Relaxed structures: RaCuB2O5

In RaCuB2O5, one Cu atom in 6 was replaced by Cr, Fe or Au. All runs used one cell of 54 atoms, in which the atoms and the lattice relaxed.

RaCuB2O5 (C2), spin-polarized, relaxed in PBEsol:
{"group": "C2", "cell": {"a": 6.471, "b": 9.171, "c": 4.19, "beta": 96.49}, "sites": [["B", "4c", 0.1788, 0.6906, 0.4078], ["Cu", "2b", 0, 0.406, 0.5], ["O", "2b", 0, 0.7609, 0.5], ["O", "4c", 0.1859, 0.2703, 0.7455], ["O", "4c", 0.2148, 0.546, 0.4674], ["Ra", "2a", 0, 0.9966, 0]]}

Fe substituting for Cu in RaCuB2O5 (C2), 1 in 6, spin-polarized, relaxed in r2SCAN:
{"group": "C2", "cell": {"a": 17.305, "b": 9.246, "c": 11.174, "beta": 122.48}, "sites": [["B", "4c", 0.0427, 0.5606, 0.6347], ["B", "4c", 0.0441, 0.0595, 0.1341], ["B", "4c", 0.1226, 0.5593, 0.2001], ["B", "4c", 0.1256, 0.0607, 0.6999], ["B", "4c", 0.2115, 0.5596, 0.4677], ["B", "4c", 0.2116, 0.0596, 0.9669], ["Cu", "2a", 0, 0.3439, 0], ["Cu", "4c", 0.1659, 0.8434, 0.3339], ["Cu", "4c", 0.1665, 0.3437, 0.8331], ["Fe", "2b", 0, 0.8529, 0.5], ["O", "2a", 0, 0.9906, 0], ["O", "2b", 0, 0.4924, 0.5], ["O", "4c", 0.0608, 0.7049, 0.6483], ["O", "4c", 0.0636, 0.478, 0.748], ["O", "4c", 0.064, 0.9794, 0.2485], ["O", "4c", 0.0651, 0.2028, 0.1468], ["O", "4c", 0.1013, 0.7024, 0.1872], ["O", "4c", 0.1016, 0.2023, 0.685], ["O", "4c", 0.1024, 0.479, 0.0856], ["O", "4c", 0.1068, 0.9797, 0.5853], ["O", "4c", 0.1673, 0.4901, 0.334], ["O", "4c", 0.1696, 0.9904, 0.8328], ["O", "4c", 0.2303, 0.979, 0.0805], ["O", "4c", 0.2318, 0.7032, 0.4807], ["O", "4c", 0.232, 0.203, 0.9805], ["O", "4c", 0.232, 0.4794, 0.5825], ["Ra", "4c", 0.0833, 0.2558, 0.4156], ["Ra", "4c", 0.0838, 0.7531, 0.9186], ["Ra", "4c", 0.2491, 0.2499, 0.248]]}

Fe substituting for Cu in RaCuB2O5 (C2), 1 in 6, spin-polarized, relaxed in PBEsol:
{"group": "C2", "cell": {"a": 17.283, "b": 9.194, "c": 11.229, "beta": 123.79}, "sites": [["B", "4c", 0.0387, 0.0653, 0.1352], ["B", "4c", 0.0431, 0.5581, 0.6351], ["B", "4c", 0.1236, 0.0572, 0.7008], ["B", "4c", 0.1262, 0.5601, 0.1974], ["B", "4c", 0.2107, 0.5589, 0.4664], ["B", "4c", 0.2116, 0.059, 0.9705], ["Cu", "2b", 0, 0.8427, 0.5], ["Cu", "4c", 0.1655, 0.3425, 0.8342], ["Cu", "4c", 0.1667, 0.8441, 0.3315], ["Fe", "2a", 0, 0.3553, 0], ["O", "2a", 0, 0.9975, 0], ["O", "2b", 0, 0.4882, 0.5], ["O", "4c", 0.0501, 0.2137, 0.149], ["O", "4c", 0.0609, 0.4782, 0.7493], ["O", "4c", 0.063, 0.9817, 0.2496], ["O", "4c", 0.0662, 0.7021, 0.6504], ["O", "4c", 0.1002, 0.2009, 0.6851], ["O", "4c", 0.101, 0.7021, 0.1787], ["O", "4c", 0.105, 0.9767, 0.5862], ["O", "4c", 0.1073, 0.4768, 0.0818], ["O", "4c", 0.1686, 0.9879, 0.8361], ["O", "4c", 0.1706, 0.4893, 0.331], ["O", "4c", 0.2269, 0.4782, 0.5794], ["O", "4c", 0.2304, 0.979, 0.0856], ["O", "4c", 0.2317, 0.7032, 0.4824], ["O", "4c", 0.2326, 0.2036, 0.9854], ["Ra", "4c", 0.083, 0.7584, 0.9139], ["Ra", "4c", 0.085, 0.2533, 0.4241], ["Ra", "4c", 0.2483, 0.7467, 0.7453]]}

Au substituting for Cu in RaCuB2O5 (C2), 1 in 6, spin-polarized, relaxed in r2SCAN:
{"group": "C2", "cell": {"a": 17.402, "b": 9.264, "c": 11.12, "beta": 121.77}, "sites": [["Au", "2b", 0, 0.846, 0.5], ["B", "4c", 0.0429, 0.0601, 0.1336], ["B", "4c", 0.0482, 0.5509, 0.6359], ["B", "4c", 0.1201, 0.5617, 0.1995], ["B", "4c", 0.1273, 0.0632, 0.7059], ["B", "4c", 0.2113, 0.5615, 0.4666], ["B", "4c", 0.2131, 0.0606, 0.971], ["Cu", "2a", 0, 0.3446, 0], ["Cu", "4c", 0.1648, 0.8452, 0.3332], ["Cu", "4c", 0.1657, 0.3433, 0.8366], ["O", "2a", 0, 0.9909, 0], ["O", "2b", 0, 0.4871, 0.5], ["O", "4c", 0.0622, 0.4734, 0.7485], ["O", "4c", 0.0627, 0.2034, 0.1461], ["O", "4c", 0.0634, 0.98, 0.2484], ["O", "4c", 0.0808, 0.688, 0.6546], ["O", "4c", 0.0997, 0.7048, 0.1864], ["O", "4c", 0.1, 0.4816, 0.0847], ["O", "4c", 0.1001, 0.2026, 0.6914], ["O", "4c", 0.116, 0.988, 0.5928], ["O", "4c", 0.1635, 0.4925, 0.3329], ["O", "4c", 0.169, 0.9917, 0.8376], ["O", "4c", 0.2319, 0.7045, 0.4777], ["O", "4c", 0.2329, 0.204, 0.9828], ["O", "4c", 0.2346, 0.98, 0.0857], ["O", "4c", 0.2352, 0.4816, 0.5828], ["Ra", "4c", 0.0838, 0.7533, 0.916], ["Ra", "4c", 0.0847, 0.2528, 0.4186], ["Ra", "4c", 0.2447, 0.256, 0.2483]]}
